Relaxed point defects in BaTiO3 (Amm2)

Each is one defect in a periodic cell, named by the atoms that it adds and removes. Nearby atoms may have rearranged, and its site needn't be the most stable one. Unless it was free, the lattice is the bulk crystal's, which may come from another functional.

One interstitial P atom (Ba12O36PTi12, charge +5), loosely relaxed in r2SCAN:
61
Lattice="-7.9264 0 -5.7488 -3.9632 -8.5744 -2.8744 -3.9632 -2.8581 8.6232" pbc="T T T"
O -10.668 -7.673 -7.067
P -11.449 -8.954 -6.638
O -7.963 -2.942 -5.758
Ba -7.925 -5.698 -5.714
O -11.712 -8.644 -5.172
Ti -9.591 -8.559 -5.15
O -6.034 -7.103 -4.295
O -9.881 -4.312 -4.184
O -5.981 -4.332 -4.209
O -9.738 -7.097 -4.142
O -6.362 -1.416 -3.981
Ti -5.985 -5.745 -2.971
Ba -4.033 -2.874 -2.872
O -11.887 -5.712 -2.822
Ti -9.964 -5.602 -2.815
Ba -11.894 -8.533 -2.677
O -7.884 -5.75 -2.717
Ba -7.925 -3.117 -2.733
Ba -7.765 -8.563 -2.649
O -13.89 -9.946 -1.457
O -2.049 -4.391 -1.408
O -9.916 -4.294 -1.36
O -2.042 -1.555 -1.373
O -9.883 -1.457 -1.434
O -9.934 -9.991 -1.289
O -9.936 -7.192 -1.307
O -5.886 -4.176 -1.268
O -5.896 -7.111 -1.225
O -5.727 -1.385 -1.172
Ti -13.988 -8.465 -0.197
Ti -1.958 -3.002 -0.225
Ti -10.043 -8.591 -0.075
Ti -9.81 -2.748 -0.144
Ba -11.896 -5.698 -0.041
Ba -7.977 -5.671 0.032
O -7.934 -2.827 0.043
O -11.977 -8.619 0.119
O -7.852 -8.612 0.053
Ba -3.983 -5.667 0.076
Ti -5.866 -2.929 0.081
Ti -6.059 -8.326 0.192
O -3.885 -2.852 0.19
O -9.961 -10.001 1.469
O -9.916 -7.138 1.504
O -9.948 -4.332 1.542
O -5.983 -4.278 1.534
O -5.979 -7.11 1.562
O -0.949 -0.916 1.588
Ti -9.999 -5.78 2.712
O -11.886 -11.416 2.833
Ba -7.996 -8.517 2.851
Ti -6.037 -5.591 2.887
Ba -8.062 -2.847 2.868
Ba -3.944 -2.842 2.884
O -7.972 -5.664 2.977
O -5.995 -4.267 4.311
O -5.992 -7.113 4.37
Ti -5.936 -2.804 5.515
O -4.024 -2.845 5.566
O -7.935 -8.578 5.74
Ba -4.054 -2.758 8.004

One interstitial P atom (Ba12O36PTi12, atomic moments summing to 0.6 μB), loosely relaxed in r2SCAN:
61
Lattice="-7.9264 0 -5.7488 -3.9632 -8.5744 -2.8744 -3.9632 -2.8581 8.6232" pbc="T T T"
O -9.912 -7.138 -7.095
O -9.847 -4.229 -7.076
Ti -9.96 -8.553 -5.824
O -7.877 -8.56 -5.677
O -7.886 -2.837 -5.657
O -11.818 -8.609 -5.613
O -9.872 -7.092 -4.215
O -5.895 -7.059 -4.237
O -9.98 -4.215 -4.225
O -5.913 -1.362 -4.223
O -7.996 -5.391 -3.167
Ba -7.992 -8.737 -2.969
Ti -5.968 -5.65 -3.022
Ti -9.802 -5.686 -2.938
Ba -11.831 -8.579 -2.816
O -11.856 -5.704 -2.779
Ba -7.878 -2.835 -2.845
O -6.977 -6.81 -1.779
O -5.928 -4.279 -1.369
O -13.815 -9.967 -1.31
O -9.856 -9.971 -1.323
O -9.805 -7.162 -1.345
O -9.847 -4.278 -1.318
O -5.946 -1.494 -1.342
O -1.939 -1.43 -1.304
P -5.566 -7.185 -1.216
O -9.808 -1.506 -1.223
Ti -13.906 -8.571 -0.063
Ti -9.903 -8.572 -0.087
Ti -5.94 -2.92 -0.076
Ba -11.861 -5.745 0.014
Ti -9.887 -2.988 0.034
O -3.946 -2.853 0.049
Ti -1.934 -2.862 -0.027
O -11.79 -8.561 0.073
O -7.866 -2.89 0.121
Ti -6.028 -8.917 0.224
O -7.858 -8.644 0.174
Ba -7.953 -5.665 0.219
Ba -3.769 -5.55 0.168
O -9.858 -4.286 1.517
O -5.897 -4.338 1.538
O -9.867 -10.037 1.555
O -5.924 -7.178 1.646
O -9.864 -7.092 1.557
O -1.982 -1.458 1.612
Ba -11.869 -8.585 2.825
Ba -11.765 -2.97 2.778
Ba -7.903 -8.601 2.936
Ti -9.86 -5.782 2.895
Ti -5.875 -5.782 2.854
Ba -7.88 -2.857 2.909
Ba -4.009 -2.933 2.911
O -7.892 -5.695 2.977
O -9.832 -7.059 4.338
O -5.843 -7.131 4.415
O -5.908 -4.249 4.448
O -7.814 -8.431 5.695
Ti -5.962 -2.859 5.691
Ba -7.877 -5.688 5.768
O -3.887 -2.868 5.831

One interstitial P atom (Ba12O36PTi12, charge +2, atomic moments summing to 0.8 μB), loosely relaxed in r2SCAN:
61
Lattice="-7.9264 0 -5.7488 -3.9632 -8.5744 -2.8744 -3.9632 -2.8581 8.6232" pbc="T T T"
O -9.891 -7.11 -7.058
Ti -9.736 -8.508 -5.812
O -12.251 -8.259 -5.827
O -7.916 -8.551 -5.684
O -7.898 -2.772 -5.679
O -5.929 -4.24 -4.262
O -9.894 -7.115 -4.22
O -5.988 -1.308 -4.18
O -9.779 -4.315 -4.052
Ti -5.931 -5.666 -3.045
Ba -11.882 -8.575 -2.869
Ba -7.99 -8.601 -2.911
Ti -9.835 -5.749 -2.875
Ba -7.863 -2.898 -2.866
O -11.872 -5.734 -2.79
O -7.863 -5.718 -2.777
O -3.955 -5.693 -2.782
O -5.964 -7.379 -1.794
O -9.934 -9.997 -1.357
O -5.924 -4.245 -1.373
O -6.027 -1.42 -1.377
O -13.849 -9.955 -1.335
O -9.877 -7.199 -1.334
O -9.88 -4.316 -1.288
O -9.886 -1.559 -1.295
O -1.939 -1.33 -1.345
P -5.401 -7.076 -0.369
Ti -13.88 -8.564 -0.096
Ti -9.982 -8.64 -0.107
Ti -5.915 -2.867 -0.126
Ti -1.857 -2.691 -0.135
Ba -11.871 -5.747 -0.017
Ti -9.843 -3.007 0.033
O -3.969 -2.757 0.023
Ti -6.235 -9.123 0.112
O -7.986 -8.664 0.086
O -11.878 -8.573 0.07
Ba -7.973 -5.707 0.052
Ba -3.493 -5.285 0.113
O -7.923 -2.891 0.076
O -9.905 -10.031 1.493
O -13.768 -6.971 1.49
O -5.913 -4.378 1.5
O -9.88 -4.285 1.51
O -2.02 -1.577 1.516
O -9.891 -7.072 1.552
O -6.002 -7.209 1.711
Ti -9.854 -5.745 2.829
Ti -5.908 -5.727 2.819
Ba -11.773 -2.841 2.831
Ba -7.934 -8.578 2.923
Ba -11.843 -8.527 2.854
Ba -4.035 -3.02 2.872
Ba -7.895 -2.868 2.874
O -7.943 -5.662 2.969
O -9.895 -9.877 4.285
O -5.948 -7.162 4.431
O -5.932 -4.243 4.42
Ba -7.898 -5.684 5.747
Ti -5.842 -2.818 5.655
O -3.944 -2.854 5.802

One interstitial P atom (Ba12O36PTi12, charge +4, atomic moments summing to 0.7 μB), loosely relaxed in r2SCAN:
61
Lattice="-7.9264 0 -5.7488 -3.9632 -8.5744 -2.8744 -3.9632 -2.8581 8.6232" pbc="T T T"
O -9.945 -7.173 -7.064
Ti -9.923 -8.545 -5.847
O -7.904 -8.476 -5.706
Ba -7.973 -5.706 -5.746
O -7.963 -2.915 -5.735
O -11.89 -8.672 -5.638
O -6.02 -1.338 -4.31
O -5.882 -7.084 -4.216
O -9.896 -4.37 -4.164
O -5.922 -4.317 -4.204
O -9.862 -7.155 -4.14
Ti -6.03 -5.702 -3.006
Ba -7.922 -8.548 -2.902
Ba -3.967 -8.535 -2.868
Ti -9.901 -5.701 -2.89
Ba -7.902 -2.844 -2.866
Ba -11.885 -8.583 -2.841
O -11.893 -5.765 -2.756
O -7.869 -5.693 -2.741
O -3.973 -5.515 -2.46
P -3.972 -4.179 -1.452
O -5.888 -1.528 -1.351
O -13.918 -9.945 -1.327
O -5.924 -7.26 -1.293
O -9.885 -7.198 -1.311
O -5.613 -4.366 -1.286
O -2.33 -4.359 -1.278
O -9.917 -4.291 -1.339
O -9.91 -1.501 -1.348
O -2.014 -1.511 -1.316
Ti -13.788 -8.576 -0.112
O -3.967 -3.218 -0.093
Ti -9.983 -2.883 -0.119
Ti -5.971 -8.587 -0.031
Ti -9.846 -8.469 0.002
Ba -11.943 -5.687 -0.015
Ba -7.88 -5.711 0.005
O -7.884 -2.909 0.027
O -11.926 -8.553 0.078
O -7.927 -8.608 0.071
Ti -6.046 -2.704 0.054
Ti -1.887 -2.711 0.052
Ba -3.942 -6.101 0.384
O -9.897 -9.974 1.512
O -9.917 -7.127 1.464
O -5.921 -4.366 1.533
O -9.942 -4.312 1.494
O -5.887 -1.466 1.456
O -2.025 -1.486 1.485
O -5.966 -7.187 1.555
Ti -9.905 -5.68 2.707
O -7.959 -5.698 2.802
Ti -5.929 -5.708 2.785
Ba -7.93 -2.794 2.835
Ba -7.915 -8.543 2.877
Ba -3.962 -2.892 2.879
O -5.881 -4.152 4.335
O -6.006 -7.156 4.446
Ba -7.92 -5.252 5.281
Ti -5.918 -2.746 5.623
O -3.955 -2.838 5.812

One interstitial N atom (Ba12NO36Ti12, charge -1), loosely relaxed in r2SCAN:
61
Lattice="-7.9264 0 -5.7488 -3.9632 -8.5744 -2.8744 -3.9632 -2.8581 8.6232" pbc="T T T"
N -11.859 -8.116 -6.115
Ti -9.974 -8.566 -5.809
O -7.903 -8.542 -5.699
O -7.924 -2.871 -5.683
O -11.958 -9.135 -5.157
O -9.951 -7.134 -4.221
O -5.938 -7.113 -4.241
O -9.926 -4.325 -4.212
O -5.939 -4.31 -4.227
O -5.965 -1.389 -4.208
Ti -9.912 -5.744 -2.953
Ba -7.922 -8.575 -2.867
Ti -5.931 -5.805 -2.906
Ba -7.925 -3.015 -2.912
Ba -3.974 -2.866 -2.883
O -11.894 -5.713 -2.777
O -7.966 -5.731 -2.846
O -3.969 -5.725 -2.788
Ba -11.911 -8.546 -2.694
O -6.069 -7.082 -1.437
O -13.877 -9.971 -1.339
O -9.902 -9.967 -1.325
O -9.897 -7.166 -1.34
O -9.903 -4.276 -1.336
O -5.949 -4.224 -1.329
O -1.99 -4.229 -1.338
O -5.836 -1.461 -1.315
O -1.995 -1.454 -1.347
Ti -9.877 -8.564 -0.052
Ti -5.89 -8.568 -0.062
Ti -9.933 -2.862 -0.095
Ti -5.967 -2.815 -0.084
Ti -1.993 -2.838 -0.077
Ti -13.876 -8.633 -0.005
Ba -11.897 -5.727 0.009
Ba -7.924 -5.709 0.013
Ba -3.979 -5.573 0.027
O -11.853 -8.546 0.086
O -7.909 -8.544 0.054
O -7.921 -2.822 0.058
O -3.934 -2.821 0.113
O -9.879 -10.026 1.522
O -13.753 -9.947 1.455
O -9.894 -7.12 1.533
O -5.912 -7.13 1.522
O -9.894 -4.338 1.549
O -1.942 -1.375 1.536
O -5.954 -4.328 1.562
Ti -9.906 -5.742 2.825
Ti -5.942 -5.739 2.82
Ba -11.88 -2.897 2.791
Ba -11.882 -8.577 2.875
Ba -7.922 -8.569 2.892
Ba -7.934 -2.865 2.88
Ba -3.963 -2.853 2.875
O -7.922 -5.726 2.952
O -5.955 -7.161 4.418
O -5.954 -4.257 4.398
O -2.121 -1.502 4.438
Ti -5.972 -2.862 5.653
O -3.976 -2.903 5.821

One interstitial N atom (Ba12NO36Ti12, charge +1, atomic moments summing to 1.6 μB), loosely relaxed in r2SCAN:
61
Lattice="-7.9264 0 -5.7488 -3.9632 -8.5744 -2.8744 -3.9632 -2.8581 8.6232" pbc="T T T"
O -9.928 -7.285 -7.189
O -9.866 -4.902 -7.004
Ti -9.923 -8.538 -5.87
O -11.921 -8.55 -5.669
O -7.953 -8.541 -5.702
Ba -7.845 -5.756 -5.665
O -7.988 -2.819 -5.681
O -9.922 -7.049 -4.263
O -9.927 -4.174 -4.269
O -13.891 -10.009 -4.232
O -5.952 -7.068 -4.223
O -5.97 -4.305 -4.206
O -5.991 -1.414 -4.224
Ba -11.864 -8.557 -2.894
Ba -3.985 -8.557 -2.86
Ti -5.926 -5.691 -2.936
Ba -4.084 -2.792 -2.932
Ba -7.966 -8.532 -2.837
Ti -9.894 -5.801 -2.848
O -7.943 -5.674 -2.818
O -3.959 -5.714 -2.833
Ba -7.906 -2.837 -2.821
O -9.927 -7.066 -1.452
O -13.899 -10.039 -1.44
O -9.921 -9.951 -1.357
O -9.925 -4.23 -1.383
O -2.014 -1.226 -1.364
O -5.963 -7.139 -1.326
O -5.935 -4.234 -1.328
O -5.954 -1.448 -1.324
Ti -13.885 -8.684 -0.249
Ti -9.909 -2.835 -0.116
Ti -5.942 -2.822 -0.073
Ti -9.943 -8.683 0.029
O -11.925 -8.569 -0.012
Ti -5.966 -8.418 0.049
Ba -11.827 -5.679 -0.043
Ba -7.949 -5.686 0.01
O -7.953 -8.528 0.055
Ba -4.04 -5.715 0.084
O -7.945 -2.848 0.064
O -3.965 -2.807 0.11
Ti -2 -2.708 0.344
O -9.942 -9.93 1.43
O -9.96 -7.084 1.51
O -5.976 -7.133 1.508
O -9.944 -4.305 1.516
O -2.004 -1.344 1.55
O -5.974 -4.316 1.558
Ba -7.979 -8.547 2.849
Ti -9.945 -5.689 2.774
O -7.967 -5.709 2.932
O -4.005 -5.685 2.923
Ti -5.96 -5.639 2.869
Ba -7.932 -2.877 2.876
Ba -4.023 -2.837 2.949
O -5.974 -7.202 4.374
O -5.98 -4.287 4.395
Ti -5.957 -2.955 5.838
O -3.997 -2.831 5.771
N -6.017 -6.542 7.092

One interstitial N atom (Ba12NO36Ti12, charge +3), loosely relaxed in r2SCAN:
61
Lattice="-7.9264 0 -5.7488 -3.9632 -8.5744 -2.8744 -3.9632 -2.8581 8.6232" pbc="T T T"
O -9.926 -7.109 -7.092
Ti -9.931 -8.534 -5.858
O -7.921 -8.572 -5.702
O -11.882 -8.548 -5.637
O -7.829 -2.854 -5.596
Ti -9.591 -2.856 -5.213
O -6.001 -4.43 -4.275
O -5.998 -1.293 -4.273
O -5.966 -7.197 -4.243
O -9.892 -7.085 -4.206
O -9.815 -4.291 -4.113
Ti -5.936 -5.765 -2.991
Ba -11.895 -8.582 -2.885
Ba -7.926 -8.581 -2.864
Ba -3.963 -8.542 -2.867
Ti -9.862 -5.834 -2.846
O -7.921 -5.758 -2.772
O -3.975 -5.732 -2.827
Ba -7.822 -2.859 -2.715
O -13.898 -9.993 -1.381
O -9.884 -9.976 -1.361
O -9.932 -7.164 -1.385
O -5.931 -7.214 -1.331
O -9.928 -4.27 -1.337
O -5.896 -4.242 -1.337
O -9.936 -1.477 -1.321
O -5.894 -1.475 -1.327
O -2.131 -4.001 -1.167
N -3.02 -2.867 -1.18
O -2.136 -1.723 -1.179
Ti -13.908 -8.629 -0.185
Ti -9.907 -8.587 -0.102
Ti -10.009 -2.892 -0.104
Ti -6.049 -2.864 -0.086
Ti -5.922 -8.457 0.04
Ba -11.958 -5.734 -0.022
Ba -7.906 -5.714 -0.032
Ba -3.957 -5.718 0.001
O -7.955 -8.571 0.053
O -11.944 -8.546 0.062
O -7.897 -2.868 0.056
O -3.717 -2.861 0.069
O -9.941 -10.024 1.484
O -9.95 -7.114 1.451
O -5.935 -7.129 1.488
O -9.954 -4.305 1.468
O -5.875 -4.289 1.502
O -1.885 -1.424 1.635
Ti -9.863 -5.715 2.635
Ba -7.946 -8.582 2.832
O -7.944 -5.704 2.76
Ti -5.883 -5.662 2.783
Ba -7.957 -2.835 2.818
Ba -11.889 -8.597 2.867
O -3.977 -5.715 2.928
Ba -3.984 -2.851 2.936
O -5.986 -7.18 4.369
O -5.986 -4.261 4.355
Ba -8.161 -5.722 5.33
Ti -6.025 -2.799 5.584
O -4.021 -2.905 5.817

One interstitial N atom (Ba12NO36Ti12, charge +5), relaxed in r2SCAN:
61
Lattice="-7.9264 0 -5.7488 -3.9632 -8.5744 -2.8744 -3.9632 -2.8581 8.6232" pbc="T T T"
O -9.959 -7.066 -7.153
Ti -9.921 -8.441 -5.877
O -11.891 -8.526 -5.67
O -7.972 -8.474 -5.727
Ba -7.972 -5.685 -5.743
O -7.945 -2.923 -5.697
O -6.011 -7.18 -4.281
O -9.881 -7.085 -4.184
O -9.901 -4.303 -4.218
O -6.003 -1.327 -4.25
O -5.935 -4.37 -4.148
Ti -6.19 -5.852 -3.063
Ba -11.835 -8.543 -2.912
Ba -7.979 -8.547 -2.871
Ti -9.965 -5.656 -2.853
Ba -7.901 -2.787 -2.831
O -11.869 -5.723 -2.707
O -7.939 -5.668 -2.726
N -3.945 -4.97 -2.053
O -5.07 -4.562 -1.644
O -2.828 -4.542 -1.648
O -13.787 -10.045 -1.417
O -5.913 -7.098 -1.366
O -9.939 -9.956 -1.336
O -9.881 -7.149 -1.307
O -9.908 -4.268 -1.344
O -5.923 -1.552 -1.286
O -2.013 -1.579 -1.299
O -9.877 -1.472 -1.342
Ti -13.601 -8.718 -0.228
Ti -9.86 -2.84 -0.117
Ti -9.805 -8.397 0.032
Ti -5.919 -8.391 0.02
Ba -11.913 -5.648 0.033
O -7.854 -2.945 0.032
O -7.911 -8.557 0.056
O -11.852 -8.535 0.109
Ba -7.932 -5.663 0.083
O -3.97 -2.856 0.202
Ti -5.923 -2.621 0.225
Ti -2.071 -2.635 0.231
Ba -3.974 -5.812 0.471
O -9.891 -10.008 1.529
O -5.971 -7.169 1.506
O -9.884 -7.134 1.514
O -1.959 -1.377 1.524
O -9.919 -4.352 1.556
O -5.946 -4.341 1.551
Ba -7.896 -8.53 2.847
Ti -9.999 -5.67 2.819
Ti -6.032 -5.62 2.943
Ba -11.898 -2.921 2.863
Ba -7.914 -2.874 2.891
O -7.909 -5.711 2.976
Ba -3.952 -2.809 2.972
O -5.939 -4.25 4.361
O -5.951 -7.217 4.451
Ba -7.97 -5.311 5.646
O -7.909 -8.716 5.678
Ti -5.89 -2.75 5.653
O -3.979 -2.835 5.828

One interstitial N atom (Ba12NO36Ti12, atomic moments summing to 0.8 μB), loosely relaxed in r2SCAN:
61
Lattice="-7.9264 0 -5.7488 -3.9632 -8.5744 -2.8744 -3.9632 -2.8581 8.6232" pbc="T T T"
O -9.922 -7.381 -7.192
O -9.893 -5.092 -6.902
Ti -9.935 -8.561 -5.851
O -11.921 -8.564 -5.67
O -7.931 -8.548 -5.688
O -7.964 -2.823 -5.68
Ba -7.824 -5.755 -5.648
O -9.924 -7.057 -4.254
O -9.921 -4.179 -4.267
O -5.942 -7.081 -4.205
O -5.963 -4.309 -4.202
O -5.983 -1.457 -4.205
Ba -11.888 -8.563 -2.877
Ba -3.974 -8.533 -2.866
Ti -9.906 -5.791 -2.859
Ti -5.932 -5.685 -2.928
Ba -4.047 -2.805 -2.896
Ba -7.96 -8.55 -2.845
O -7.945 -5.672 -2.815
O -3.968 -5.665 -2.828
Ba -7.933 -2.834 -2.83
O -9.921 -7.052 -1.453
O -13.897 -9.956 -1.401
O -9.929 -9.933 -1.35
O -9.925 -4.202 -1.355
O -1.997 -1.276 -1.397
O -5.96 -7.138 -1.342
O -5.961 -4.238 -1.334
O -5.957 -1.455 -1.315
Ti -13.887 -8.53 -0.156
Ti -9.917 -2.794 -0.081
Ti -5.947 -2.839 -0.054
Ti -9.944 -8.655 0.03
O -11.912 -8.497 -0.004
O -7.95 -8.521 0.039
Ti -5.973 -8.458 0.001
Ba -11.84 -5.656 -0.036
Ba -7.966 -5.669 0.015
Ba -4.054 -5.712 0.089
O -7.956 -2.829 0.074
O -3.987 -2.82 0.096
Ti -1.994 -2.782 0.246
O -9.942 -9.915 1.421
O -5.973 -9.998 1.512
O -9.942 -7.067 1.517
O -5.989 -7.128 1.466
O -9.95 -4.283 1.537
O -5.978 -4.301 1.537
O -2.01 -1.35 1.498
Ti -9.944 -5.667 2.801
Ba -7.964 -8.552 2.864
O -7.963 -5.689 2.93
Ti -5.977 -5.681 2.873
O -3.995 -5.675 2.907
Ba -7.946 -2.851 2.87
Ba -4.002 -2.846 2.927
O -5.975 -7.152 4.242
O -5.972 -4.259 4.387
Ti -5.962 -2.963 5.822
O -3.992 -2.807 5.781
N -5.979 -6.691 7.069

One interstitial N atom (Ba12NO36Ti12, charge +2, atomic moments summing to 0.8 μB), loosely relaxed in r2SCAN:
61
Lattice="-7.9264 0 -5.7488 -3.9632 -8.5744 -2.8744 -3.9632 -2.8581 8.6232" pbc="T T T"
O -9.848 -7.135 -7.071
Ti -9.757 -8.528 -5.842
O -12.09 -8.414 -5.762
O -7.911 -8.56 -5.655
Ba -7.926 -5.691 -5.745
O -7.919 -2.817 -5.679
O -9.903 -7.117 -4.208
O -5.919 -7.079 -4.173
O -5.957 -4.275 -4.243
O -5.958 -1.337 -4.203
O -9.85 -4.327 -4.146
Ti -5.934 -5.629 -2.996
Ba -7.922 -8.571 -2.864
Ti -9.879 -5.753 -2.92
Ba -7.918 -2.858 -2.888
Ba -3.945 -2.834 -2.861
Ba -11.911 -8.558 -2.848
O -11.886 -5.731 -2.793
O -3.967 -5.653 -2.808
O -7.866 -5.748 -2.739
O -9.941 -9.972 -1.354
O -6.012 -1.408 -1.367
O -13.869 -9.953 -1.329
O -9.9 -7.18 -1.329
O -9.882 -4.28 -1.339
O -5.939 -4.231 -1.348
O -1.971 -4.197 -1.307
O -9.907 -1.476 -1.344
O -1.974 -1.423 -1.338
O -5.807 -7.293 -1.154
N -4.465 -7.504 -1.014
Ti -13.934 -8.592 -0.062
Ti -10.009 -8.599 -0.093
Ti -5.946 -2.801 -0.116
Ti -1.941 -2.796 -0.082
Ba -11.9 -5.755 -0.017
Ba -7.881 -5.737 0.018
Ti -9.853 -3 -0.034
O -11.884 -8.56 0.077
O -7.985 -8.607 0.108
O -7.936 -2.85 0.054
O -3.991 -2.777 0.068
Ti -6.202 -8.861 0.159
Ba -3.872 -5.424 0.161
O -9.922 -10.03 1.535
O -9.907 -7.098 1.545
O -9.853 -4.319 1.461
O -6.006 -7.166 1.584
O -5.97 -4.35 1.553
O -2.042 -1.432 1.588
Ba -11.796 -2.977 2.642
Ti -9.872 -5.758 2.796
Ti -5.953 -5.771 2.803
Ba -7.954 -8.593 2.939
Ba -4.031 -2.959 2.876
Ba -7.907 -2.872 2.861
O -7.956 -5.713 2.97
O -5.951 -7.165 4.431
O -5.959 -4.248 4.426
Ti -5.899 -2.858 5.64
O -3.944 -2.863 5.753

One interstitial N atom (Ba12NO36Ti12, charge +4, atomic moments summing to 0.8 μB), loosely relaxed in r2SCAN:
61
Lattice="-7.9264 0 -5.7488 -3.9632 -8.5744 -2.8744 -3.9632 -2.8581 8.6232" pbc="T T T"
O -9.922 -7.115 -7.089
Ti -9.94 -8.539 -5.848
O -7.909 -8.584 -5.689
O -11.89 -8.555 -5.649
O -7.843 -2.858 -5.602
Ti -9.566 -2.855 -5.153
O -5.991 -4.409 -4.254
O -5.988 -1.317 -4.254
O -5.961 -7.192 -4.244
O -9.898 -7.087 -4.208
O -9.855 -4.298 -4.14
Ti -5.932 -5.761 -2.982
Ba -11.904 -8.579 -2.891
Ba -7.942 -8.554 -2.86
Ba -3.953 -8.532 -2.852
Ti -9.862 -5.85 -2.832
O -7.929 -5.746 -2.783
O -3.969 -5.725 -2.814
Ba -7.826 -2.859 -2.706
O -13.9 -10.001 -1.394
O -9.874 -9.986 -1.366
O -9.928 -7.17 -1.393
O -5.944 -7.213 -1.329
O -9.932 -4.27 -1.349
O -5.908 -4.24 -1.325
O -2.131 -3.989 -1.259
O -2.123 -1.728 -1.263
O -9.944 -1.479 -1.331
O -5.906 -1.478 -1.319
N -2.865 -2.856 -1.15
Ti -13.9 -8.642 -0.207
Ti -9.91 -8.598 -0.097
Ba -11.906 -5.741 -0.053
Ti -10.025 -2.888 -0.11
Ti -6.099 -2.862 -0.065
O -3.694 -2.852 -0.08
Ba -7.919 -5.717 -0.023
Ba -3.976 -5.744 0.006
O -7.959 -8.572 0.052
O -11.941 -8.55 0.058
Ti -5.942 -8.437 0.062
O -7.918 -2.868 0.06
O -9.943 -10.019 1.474
O -9.943 -7.113 1.464
O -5.946 -7.125 1.485
O -9.953 -4.311 1.479
O -5.873 -4.281 1.503
O -1.918 -1.421 1.615
Ti -9.851 -5.714 2.654
Ba -7.947 -8.569 2.839
O -7.945 -5.702 2.818
Ti -5.883 -5.649 2.804
Ba -7.97 -2.844 2.833
Ba -11.878 -8.607 2.877
O -3.983 -5.716 2.925
Ba -3.996 -2.848 2.95
O -5.986 -7.176 4.378
O -5.984 -4.268 4.36
Ba -8.159 -5.725 5.391
Ti -6.024 -2.784 5.572
O -4.025 -2.91 5.818

One interstitial Co atom (Ba12CoO36Ti12, charge +3, atomic moments summing to 1.9 μB), loosely relaxed in r2SCAN:
61
Lattice="-7.9264 0 -5.7488 -3.9632 -8.5744 -2.8744 -3.9632 -2.8581 8.6232" pbc="T T T"
O -9.926 -7.173 -7.057
Ti -9.889 -8.574 -5.852
O -11.886 -8.677 -5.651
O -7.902 -8.52 -5.706
Ba -7.947 -5.713 -5.749
O -7.931 -2.889 -5.724
O -5.971 -1.36 -4.289
O -5.889 -7.092 -4.226
O -9.886 -4.371 -4.177
O -5.921 -4.308 -4.232
O -9.851 -7.156 -4.147
Ti -5.991 -5.689 -3.007
Ba -7.902 -8.553 -2.89
Ti -9.877 -5.704 -2.901
Ba -7.89 -2.856 -2.864
Ba -11.882 -8.604 -2.835
O -11.873 -5.762 -2.752
O -7.865 -5.706 -2.763
O -3.949 -5.586 -2.633
O -5.756 -4.295 -1.357
Co -3.939 -4.276 -1.359
O -9.901 -1.502 -1.35
O -5.895 -1.493 -1.354
O -13.889 -9.946 -1.329
O -5.914 -7.252 -1.292
O -9.87 -7.201 -1.313
O -9.894 -4.285 -1.34
O -2.117 -4.285 -1.344
O -1.973 -1.472 -1.333
Ti -13.783 -8.562 -0.108
Ti -5.957 -8.615 -0.06
Ti -9.95 -2.883 -0.113
Ba -15.826 -11.387 0.014
Ti -9.846 -8.509 -0.033
Ba -11.901 -5.701 -0.019
Ba -7.863 -5.708 -0.002
O -3.936 -3.02 -0.039
O -7.877 -2.886 0.045
Ti -6.006 -2.725 0.015
Ti -1.88 -2.727 -0.006
O -11.893 -8.566 0.073
O -7.921 -8.62 0.068
Ba -3.944 -6.11 0.387
O -9.89 -9.998 1.516
O -9.896 -7.13 1.475
O -5.903 -4.369 1.527
O -9.916 -4.316 1.5
O -5.902 -1.453 1.465
O -1.997 -1.48 1.479
O -5.969 -7.182 1.571
Ti -9.892 -5.698 2.716
Ti -5.936 -5.712 2.795
Ba -7.916 -2.817 2.83
Ba -7.901 -8.559 2.874
O -7.935 -5.698 2.858
Ba -3.957 -2.893 2.855
O -5.97 -7.153 4.426
O -5.901 -4.19 4.36
Ba -7.911 -5.372 5.401
Ti -5.907 -2.776 5.634
O -3.947 -2.849 5.81

One interstitial Co atom (Ba12CoO36Ti12, charge +1), loosely relaxed in r2SCAN:
61
Lattice="-7.9264 0 -5.7488 -3.9632 -8.5744 -2.8744 -3.9632 -2.8581 8.6232" pbc="T T T"
O -9.93 -7.177 -7.056
Ti -9.904 -8.583 -5.84
O -11.895 -8.668 -5.65
O -7.915 -8.527 -5.695
Ba -7.947 -5.713 -5.744
O -7.949 -2.864 -5.71
O -5.977 -1.361 -4.272
O -9.865 -7.154 -4.15
O -5.902 -7.079 -4.206
O -9.901 -4.363 -4.183
O -5.942 -4.299 -4.235
Ti -5.954 -5.674 -2.965
Ba -7.913 -8.566 -2.889
Ba -3.96 -8.55 -2.866
Ti -9.876 -5.718 -2.906
Ba -7.915 -2.861 -2.881
Ba -11.887 -8.62 -2.839
O -11.888 -5.753 -2.767
O -7.889 -5.711 -2.772
O -3.97 -5.602 -2.662
O -9.906 -9.983 -1.359
O -5.902 -4.285 -1.351
O -5.922 -1.481 -1.355
O -1.986 -1.454 -1.35
O -13.907 -9.934 -1.316
O -9.894 -7.184 -1.317
O -5.932 -7.235 -1.301
O -9.907 -4.275 -1.338
O -2.059 -4.274 -1.333
Co -3.986 -4.189 -1.305
O -9.918 -1.488 -1.341
Ti -9.889 -8.58 -0.082
Ti -5.972 -8.639 -0.086
Ti -13.852 -8.543 -0.082
Ti -9.912 -2.886 -0.096
Ti -5.949 -2.836 -0.073
Ti -1.975 -2.807 -0.074
Ba -11.913 -5.709 -0.014
Ba -7.899 -5.732 0.007
O -11.914 -8.559 0.081
O -7.931 -8.608 0.076
O -7.916 -2.87 0.062
O -3.964 -2.874 0.084
Ba -3.953 -6.06 0.32
O -9.904 -9.992 1.531
O -9.924 -7.111 1.502
O -9.931 -4.302 1.502
O -5.922 -4.349 1.521
O -1.99 -1.451 1.503
O -5.967 -7.161 1.572
Ti -9.939 -5.716 2.731
Ti -5.947 -5.723 2.787
Ba -7.927 -2.821 2.829
Ba -7.92 -8.557 2.877
O -7.943 -5.693 2.857
Ba -3.964 -2.89 2.866
O -5.971 -7.143 4.416
O -5.905 -4.181 4.365
Ba -7.921 -5.426 5.436
Ti -5.908 -2.797 5.657
O -3.957 -2.84 5.821
